Relaxed structures from a DFT study of NO adsorbed on Ru(0001) precovered with 1.9 (EtCp) per nm²

They can include metastable forms and reference structures, such as a clean host or a free molecule. Learned potentials proposed many of the starting structures, and made any amorphous part.

A slab (C21H27NORu100), relaxed in rev-vdW-DF2 with the first 50 atoms held:
150
Lattice="13.5531 0 0 -6.7765 11.7373 0 0 0 25" pbc="T T F"
Ru 0 1.565 6
Ru 2.711 1.565 6
Ru 5.421 1.565 6
Ru 8.132 1.565 6
Ru 10.842 1.565 6
Ru -1.355 3.912 6
Ru 1.355 3.912 6
Ru 4.066 3.912 6
Ru 6.777 3.912 6
Ru 9.487 3.912 6
Ru -2.711 6.26 6
Ru 0 6.26 6
Ru 2.711 6.26 6
Ru 5.421 6.26 6
Ru 8.132 6.26 6
Ru -4.066 8.607 6
Ru -1.355 8.607 6
Ru 1.355 8.607 6
Ru 4.066 8.607 6
Ru 6.776 8.607 6
Ru -5.421 10.955 6
Ru -2.711 10.955 6
Ru 0 10.955 6
Ru 2.711 10.955 6
Ru 5.421 10.955 6
Ru 1.355 0.782 8.138
Ru 4.066 0.782 8.138
Ru 6.777 0.782 8.138
Ru 9.487 0.782 8.138
Ru 12.198 0.782 8.138
Ru 0 3.13 8.138
Ru 2.711 3.13 8.138
Ru 5.421 3.13 8.138
Ru 8.132 3.13 8.138
Ru 10.843 3.13 8.138
Ru -1.355 5.477 8.138
Ru 1.355 5.477 8.138
Ru 4.066 5.477 8.138
Ru 6.777 5.477 8.138
Ru 9.487 5.477 8.138
Ru -2.711 7.825 8.138
Ru 0 7.825 8.138
Ru 2.711 7.825 8.138
Ru 5.421 7.825 8.138
Ru 8.132 7.825 8.138
Ru -4.066 10.172 8.138
Ru -1.355 10.172 8.138
Ru 1.355 10.172 8.138
Ru 4.066 10.172 8.138
Ru 6.777 10.172 8.138
Ru -2.709 10.946 10.245
Ru -5.426 10.954 10.245
Ru 0.001 1.562 10.283
Ru 2.714 1.556 10.286
Ru 5.421 1.562 10.277
Ru 8.13 1.557 10.267
Ru 10.841 1.564 10.262
Ru -1.355 3.917 10.264
Ru 1.359 3.916 10.284
Ru 4.067 3.906 10.26
Ru 6.772 3.925 10.291
Ru 9.485 3.925 10.279
Ru -2.719 6.254 10.283
Ru 0 6.263 10.271
Ru 2.709 6.266 10.264
Ru 5.428 6.261 10.27
Ru 8.133 6.26 10.268
Ru -4.075 8.601 10.273
Ru -1.354 8.617 10.279
Ru 1.357 8.611 10.27
Ru 4.05 8.607 10.278
Ru 6.778 8.602 10.295
Ru 0.001 10.96 10.27
Ru 2.706 10.961 10.266
Ru 5.42 10.962 10.27
Ru 6.775 0.767 12.322
Ru 0.005 3.15 12.312
Ru 2.722 3.118 12.313
Ru 5.446 3.137 12.317
Ru 8.091 3.106 12.339
Ru 10.851 3.162 12.35
Ru -1.377 5.489 12.33
Ru -2.668 7.831 12.33
Ru -0.034 7.845 12.324
Ru 5.404 7.872 12.317
Ru 6.764 10.144 12.326
Ru -1.32 10.17 12.33
Ru 1.333 10.189 12.322
Ru 4.086 10.158 12.315
Ru 1.36 0.795 12.415
Ru 4.092 0.79 12.403
Ru 9.472 0.76 12.389
Ru 12.169 0.797 12.411
Ru 6.73 5.449 12.409
Ru 1.347 5.484 12.357
Ru 4.084 5.463 12.414
Ru 9.535 5.477 12.412
Ru 2.71 7.831 12.431
Ru 8.118 7.866 12.409
Ru -4.077 10.153 12.364
N 8.123 6.252 13.643
H 7.846 3.327 14.284
C 11.413 0.462 14.524
C 3.547 1.081 14.499
C 2.068 1.166 14.495
C 12.005 1.772 14.487
C 10.924 2.774 14.483
C 3.16 5.107 14.487
C 1.8 5.676 14.471
C 4.12 6.177 14.534
C -4.1 10.584 14.49
C -2.882 11.418 14.453
C -5.222 11.555 14.45
C 9.947 0.632 14.551
C 9.664 2.041 14.56
C 1.959 7.14 14.558
C 3.362 7.445 14.558
H -2.947 7.902 14.599
H -0.067 7.91 14.672
H -1.918 11.042 14.81
H 7.056 0.972 14.923
H -0.556 1.999 14.88
H 3.369 4.1 14.855
O 8.068 6.196 14.891
H -6.196 11.276 14.862
H 5.12 11.318 14.948
H 4.18 1.83 14.978
H 1.542 1.996 14.972
H 11.035 3.733 14.996
H 0.992 5.182 15.02
H 5.122 6.086 14.957
H 3.769 8.359 14.995
H 2.507 11.627 14.997
C 8.4 2.683 15.053
H 1.201 9.073 15.09
C 0.913 8.014 15.198
H 8.4 8.885 15.277
C -4.223 9.441 15.486
C -3.056 8.468 15.553
C 7.373 1.738 15.658
H -2.098 8.973 15.746
H 8.68 3.477 15.769
H 6.476 2.295 15.966
H -3.22 7.713 16.335
H 7.781 1.22 16.54
H -4.353 9.896 16.49
C 0.699 7.666 16.679
H 0.312 6.644 16.799
H -0.023 8.356 17.139
H 1.647 7.738 17.234

A slab (C21H27NORu100), relaxed in rev-vdW-DF2 with the first 50 atoms held:
150
Lattice="13.5531 0 0 -6.7765 11.7373 0 0 0 25" pbc="T T F"
Ru 0 1.565 6
Ru 2.711 1.565 6
Ru 5.421 1.565 6
Ru 8.132 1.565 6
Ru 10.842 1.565 6
Ru -1.355 3.912 6
Ru 1.355 3.912 6
Ru 4.066 3.912 6
Ru 6.777 3.912 6
Ru 9.487 3.912 6
Ru -2.711 6.26 6
Ru 0 6.26 6
Ru 2.711 6.26 6
Ru 5.421 6.26 6
Ru 8.132 6.26 6
Ru -4.066 8.607 6
Ru -1.355 8.607 6
Ru 1.355 8.607 6
Ru 4.066 8.607 6
Ru 6.776 8.607 6
Ru -5.421 10.955 6
Ru -2.711 10.955 6
Ru 0 10.955 6
Ru 2.711 10.955 6
Ru 5.421 10.955 6
Ru 1.355 0.782 8.138
Ru 4.066 0.782 8.138
Ru 6.777 0.782 8.138
Ru 9.487 0.782 8.138
Ru 12.198 0.782 8.138
Ru 0 3.13 8.138
Ru 2.711 3.13 8.138
Ru 5.421 3.13 8.138
Ru 8.132 3.13 8.138
Ru 10.843 3.13 8.138
Ru -1.355 5.477 8.138
Ru 1.355 5.477 8.138
Ru 4.066 5.477 8.138
Ru 6.777 5.477 8.138
Ru 9.487 5.477 8.138
Ru -2.711 7.825 8.138
Ru 0 7.825 8.138
Ru 2.711 7.825 8.138
Ru 5.421 7.825 8.138
Ru 8.132 7.825 8.138
Ru -4.066 10.172 8.138
Ru -1.355 10.172 8.138
Ru 1.355 10.172 8.138
Ru 4.066 10.172 8.138
Ru 6.777 10.172 8.138
Ru 5.418 6.254 10.239
Ru 0.001 1.569 10.258
Ru 2.714 1.57 10.261
Ru 5.432 1.567 10.29
Ru 8.134 1.565 10.265
Ru 10.834 1.564 10.269
Ru -1.34 3.909 10.276
Ru 1.356 3.911 10.278
Ru 4.062 3.917 10.28
Ru 6.785 3.908 10.274
Ru 9.479 3.908 10.295
Ru -2.708 6.264 10.271
Ru 0.004 6.254 10.258
Ru 2.705 6.259 10.271
Ru 8.134 6.258 10.252
Ru -4.059 8.605 10.287
Ru -1.345 8.602 10.273
Ru 1.348 8.604 10.256
Ru 4.064 8.603 10.283
Ru 6.781 8.601 10.286
Ru -5.421 10.96 10.277
Ru -2.708 10.961 10.274
Ru 0.001 10.969 10.273
Ru 2.711 10.965 10.274
Ru 5.421 10.953 10.27
Ru 4.104 0.781 12.338
Ru 5.368 3.143 12.328
Ru 2.755 3.155 12.337
Ru 10.855 3.167 12.313
Ru 4.053 5.448 12.329
Ru -1.391 5.478 12.322
Ru 1.361 5.46 12.331
Ru 9.514 5.458 12.329
Ru -2.695 7.828 12.328
Ru -4.023 10.181 12.32
Ru -1.388 10.213 12.322
Ru 4.06 10.208 12.307
Ru 6.768 10.165 12.312
Ru 1.366 0.769 12.359
Ru 6.732 0.777 12.415
Ru 9.53 0.758 12.404
Ru 12.183 0.777 12.431
Ru -0.013 3.14 12.397
Ru 8.138 3.161 12.413
Ru 6.789 5.466 12.367
Ru -0.018 7.814 12.39
Ru 2.712 7.844 12.355
Ru 5.429 7.83 12.38
Ru 8.165 7.842 12.424
Ru 1.349 10.139 12.405
N 8.152 1.546 13.649
C 1.006 2.164 14.443
C 5.703 6.655 14.418
C 1.247 7.405 14.434
C 13.036 0.381 14.519
C 0.921 0.712 14.475
C 12.282 1.603 14.531
C -0.327 2.75 14.526
C 6.949 5.877 14.488
C 8.033 6.886 14.491
C 5.993 8.075 14.475
C 0.058 8.238 14.52
C 2.45 8.229 14.467
C 7.469 8.21 14.51
C 0.554 9.635 14.52
C 1.986 9.632 14.524
H 1.901 2.705 14.769
H 4.758 6.221 14.763
H 1.257 6.36 14.76
O 8.224 1.449 14.89
H 9.024 6.653 14.892
H 2.58 10.448 14.938
H -0.041 10.465 14.91
H 5.885 11.179 14.929
H 1.676 0.106 14.982
H 11.28 1.687 14.958
H 3.333 7.9 15.018
H 5.337 8.79 14.977
H 7.973 9.067 14.962
H -1.568 4.405 15.102
H -1.438 6.81 15.1
H -2.005 8.483 15.06
H 6.216 3.972 15.165
H 7.971 4.114 15.172
H 0.168 4.714 15.216
C -1.146 7.844 15.348
C -0.605 3.951 15.402
C 7.042 4.667 15.394
C -0.636 3.597 16.896
C 7.011 5.047 16.881
C -0.882 7.969 16.855
H -1.427 2.864 17.114
H 6.074 5.565 17.142
H 7.847 5.717 17.139
H -0.617 9.002 17.129
H 0.323 3.166 17.22
H -0.051 7.316 17.164
H -1.773 7.682 17.433
H 7.09 4.148 17.51
H -0.83 4.494 17.504

A slab (C21H27NORu100), relaxed in rev-vdW-DF2 with the first 50 atoms held:
150
Lattice="13.5531 0 0 -6.7765 11.7373 0 0 0 25" pbc="T T F"
Ru 0 1.565 6
Ru 2.711 1.565 6
Ru 5.421 1.565 6
Ru 8.132 1.565 6
Ru 10.842 1.565 6
Ru -1.355 3.912 6
Ru 1.355 3.912 6
Ru 4.066 3.912 6
Ru 6.777 3.912 6
Ru 9.487 3.912 6
Ru -2.711 6.26 6
Ru 0 6.26 6
Ru 2.711 6.26 6
Ru 5.421 6.26 6
Ru 8.132 6.26 6
Ru -4.066 8.607 6
Ru -1.355 8.607 6
Ru 1.355 8.607 6
Ru 4.066 8.607 6
Ru 6.776 8.607 6
Ru -5.421 10.955 6
Ru -2.711 10.955 6
Ru 0 10.955 6
Ru 2.711 10.955 6
Ru 5.421 10.955 6
Ru 1.355 0.782 8.138
Ru 4.066 0.782 8.138
Ru 6.777 0.782 8.138
Ru 9.487 0.782 8.138
Ru 12.198 0.782 8.138
Ru 0 3.13 8.138
Ru 2.711 3.13 8.138
Ru 5.421 3.13 8.138
Ru 8.132 3.13 8.138
Ru 10.843 3.13 8.138
Ru -1.355 5.477 8.138
Ru 1.355 5.477 8.138
Ru 4.066 5.477 8.138
Ru 6.777 5.477 8.138
Ru 9.487 5.477 8.138
Ru -2.711 7.825 8.138
Ru 0 7.825 8.138
Ru 2.711 7.825 8.138
Ru 5.421 7.825 8.138
Ru 8.132 7.825 8.138
Ru -4.066 10.172 8.138
Ru -1.355 10.172 8.138
Ru 1.355 10.172 8.138
Ru 4.066 10.172 8.138
Ru 6.777 10.172 8.138
Ru 4.054 8.619 10.249
Ru -2.71 10.945 10.245
Ru -5.422 10.952 10.248
Ru 0.003 1.563 10.273
Ru 2.714 1.56 10.276
Ru 5.422 1.564 10.278
Ru 8.13 1.554 10.267
Ru 10.842 1.563 10.259
Ru -1.356 3.913 10.266
Ru 1.361 3.912 10.289
Ru 4.064 3.913 10.277
Ru 6.773 3.925 10.299
Ru 9.486 3.919 10.275
Ru -2.714 6.255 10.274
Ru 0 6.256 10.274
Ru 2.708 6.269 10.266
Ru 5.424 6.261 10.281
Ru 8.132 6.259 10.272
Ru -4.067 8.597 10.272
Ru -1.352 8.611 10.279
Ru 1.354 8.606 10.276
Ru 6.782 8.603 10.286
Ru 0 10.959 10.273
Ru 2.707 10.964 10.275
Ru 5.422 10.964 10.268
Ru 6.778 0.767 12.326
Ru 2.698 3.128 12.323
Ru 5.433 3.13 12.319
Ru 8.09 3.096 12.34
Ru 0.021 3.16 12.318
Ru 10.843 3.161 12.341
Ru -1.357 5.49 12.328
Ru 1.331 5.456 12.327
Ru -2.663 7.827 12.333
Ru -0.021 7.822 12.328
Ru -1.321 10.162 12.331
Ru 1.318 10.18 12.323
Ru 4.081 10.164 12.315
Ru 6.785 10.164 12.317
Ru 1.361 0.789 12.413
Ru 4.091 0.786 12.399
Ru 9.477 0.758 12.396
Ru 12.17 0.782 12.402
Ru 6.749 5.448 12.412
Ru 4.065 5.453 12.448
Ru 9.538 5.471 12.399
Ru 2.683 7.833 12.383
Ru 5.4 7.852 12.37
Ru 8.133 7.862 12.399
Ru -4.071 10.149 12.361
N 8.171 6.247 13.647
H 7.817 3.288 14.299
C 4.113 8.245 14.393
C -5.214 11.546 14.449
C 11.49 0.564 14.521
C 3.541 1.088 14.5
C 2.064 1.16 14.498
C 12.008 1.906 14.464
C 10.883 2.847 14.477
C 4.736 5.989 14.539
C 3.301 6.052 14.526
C 5.26 7.367 14.478
C 2.867 7.474 14.507
C -4.084 10.584 14.484
C -2.872 11.43 14.454
C 10.013 0.66 14.56
C 9.661 2.054 14.568
H -0.095 7.438 14.639
H -2.92 7.902 14.598
H 4.15 9.289 14.729
H -0.554 2.193 14.818
H -1.905 11.062 14.808
H 7.083 0.898 14.889
H 2.669 5.266 14.943
O 8.129 6.189 14.897
H -6.184 11.258 14.862
H 4.164 1.855 14.963
H 1.533 1.988 14.97
H 10.954 3.82 14.971
H 5.306 5.173 14.986
H 6.196 7.645 14.965
H 5.245 11.473 14.992
H 2.613 11.629 15.017
C 8.375 2.645 15.066
H -5.127 8.88 15.272
H 1.663 9.059 15.299
C 1.84 7.987 15.503
C -3.029 8.475 15.549
C -4.199 9.441 15.482
C 7.372 1.658 15.643
H 0.63 6.164 15.638
C 0.509 7.255 15.555
H -2.072 8.985 15.732
H 8.629 3.43 15.802
H 6.456 2.18 15.958
H -3.184 7.724 16.337
H -0.095 7.599 16.407
H 7.79 1.131 16.514
H 2.312 7.933 16.506
H -4.334 9.896 16.486

A slab (C21H27NORu100), relaxed in rev-vdW-DF2 with the first 50 atoms held:
150
Lattice="13.5531 0 0 -6.7765 11.7373 0 0 0 25" pbc="T T F"
Ru 0 1.565 6
Ru 2.711 1.565 6
Ru 5.421 1.565 6
Ru 8.132 1.565 6
Ru 10.842 1.565 6
Ru -1.355 3.912 6
Ru 1.355 3.912 6
Ru 4.066 3.912 6
Ru 6.777 3.912 6
Ru 9.487 3.912 6
Ru -2.711 6.26 6
Ru 0 6.26 6
Ru 2.711 6.26 6
Ru 5.421 6.26 6
Ru 8.132 6.26 6
Ru -4.066 8.607 6
Ru -1.355 8.607 6
Ru 1.355 8.607 6
Ru 4.066 8.607 6
Ru 6.776 8.607 6
Ru -5.421 10.955 6
Ru -2.711 10.955 6
Ru 0 10.955 6
Ru 2.711 10.955 6
Ru 5.421 10.955 6
Ru 1.355 0.782 8.138
Ru 4.066 0.782 8.138
Ru 6.777 0.782 8.138
Ru 9.487 0.782 8.138
Ru 12.198 0.782 8.138
Ru 0 3.13 8.138
Ru 2.711 3.13 8.138
Ru 5.421 3.13 8.138
Ru 8.132 3.13 8.138
Ru 10.843 3.13 8.138
Ru -1.355 5.477 8.138
Ru 1.355 5.477 8.138
Ru 4.066 5.477 8.138
Ru 6.777 5.477 8.138
Ru 9.487 5.477 8.138
Ru -2.711 7.825 8.138
Ru 0 7.825 8.138
Ru 2.711 7.825 8.138
Ru 5.421 7.825 8.138
Ru 8.132 7.825 8.138
Ru -4.066 10.172 8.138
Ru -1.355 10.172 8.138
Ru 1.355 10.172 8.138
Ru 4.066 10.172 8.138
Ru 6.777 10.172 8.138
Ru -0.003 1.559 10.282
Ru 2.713 1.568 10.261
Ru 5.416 1.566 10.267
Ru 8.132 1.556 10.27
Ru 10.844 1.558 10.26
Ru -1.351 3.918 10.252
Ru 1.349 3.91 10.287
Ru 4.067 3.905 10.282
Ru 6.779 3.915 10.288
Ru 9.495 3.918 10.277
Ru -2.715 6.253 10.276
Ru -0.004 6.255 10.27
Ru 2.712 6.26 10.277
Ru 5.429 6.255 10.275
Ru 8.133 6.257 10.274
Ru -4.067 8.597 10.273
Ru -1.351 8.601 10.257
Ru 1.356 8.608 10.267
Ru 4.062 8.614 10.254
Ru 6.774 8.599 10.272
Ru -5.413 10.952 10.283
Ru -2.709 10.962 10.261
Ru -0.012 10.956 10.287
Ru 2.705 10.958 10.271
Ru 5.415 10.953 10.285
Ru 1.348 0.792 12.322
Ru 6.813 0.806 12.322
Ru 9.462 0.784 12.324
Ru 12.203 0.752 12.338
Ru 8.113 3.078 12.323
Ru 2.729 3.152 12.33
Ru 5.426 3.162 12.338
Ru 4.08 5.421 12.339
Ru 1.37 5.485 12.319
Ru -2.659 7.829 12.321
Ru -0.005 7.819 12.319
Ru 1.343 10.2 12.321
Ru 6.796 10.191 12.316
Ru 0.016 3.139 12.376
Ru 10.819 3.115 12.357
Ru 6.758 5.441 12.414
Ru -1.356 5.487 12.44
Ru 9.495 5.489 12.394
Ru 2.691 7.822 12.352
Ru 5.396 7.846 12.376
Ru 8.121 7.855 12.398
Ru -4.082 10.161 12.364
Ru -1.34 10.178 12.371
Ru 4.066 10.182 12.427
Ru 4.064 0.79 12.452
N 8.124 6.28 13.668
C -1.404 2.634 14.427
C 4.249 7.37 14.446
C -2.79 9.727 14.44
C 3.263 0.218 14.547
C 10.888 3.363 14.495
C -0.281 3.553 14.497
C -2.294 4.793 14.518
C -0.861 4.913 14.546
C 2.925 8.004 14.479
C 5.283 8.368 14.516
C 3.191 9.455 14.492
C 4.612 9.686 14.543
C -3.978 10.556 14.493
C -1.608 10.573 14.487
C 4.7 0.242 14.578
H 12.226 1.58 14.724
H -2.788 8.673 14.74
H 4.402 6.33 14.761
H 6.548 1.295 14.92
H 8.774 3.341 14.909
H -2.968 5.55 14.924
O 8.128 6.32 14.917
H 2.454 10.173 14.863
H 2.647 1.021 14.959
H 9.571 1.767 15.044
H 0.643 3.299 15.021
H -0.35 5.751 15.017
H 0.849 7.846 15.02
H 6.257 8.177 14.97
H -4.901 10.225 14.974
H -0.701 10.249 15.005
H 5.062 10.564 15.008
H 5.1 2.281 15.132
H 1.759 6.329 15.101
C 5.514 1.276 15.321
C 9.698 2.843 15.269
C 1.821 7.41 15.326
C 5.556 0.995 16.831
C 9.834 3.058 16.783
C 2.045 7.619 16.83
H 6.005 0.013 17.043
H 9.894 4.129 17.024
H 2.072 8.691 17.081
H 10.741 2.567 17.171
H 2.999 7.175 17.151
H 4.543 1.002 17.26
H 6.153 1.761 17.349
H 8.965 2.64 17.313
H 1.238 7.155 17.416
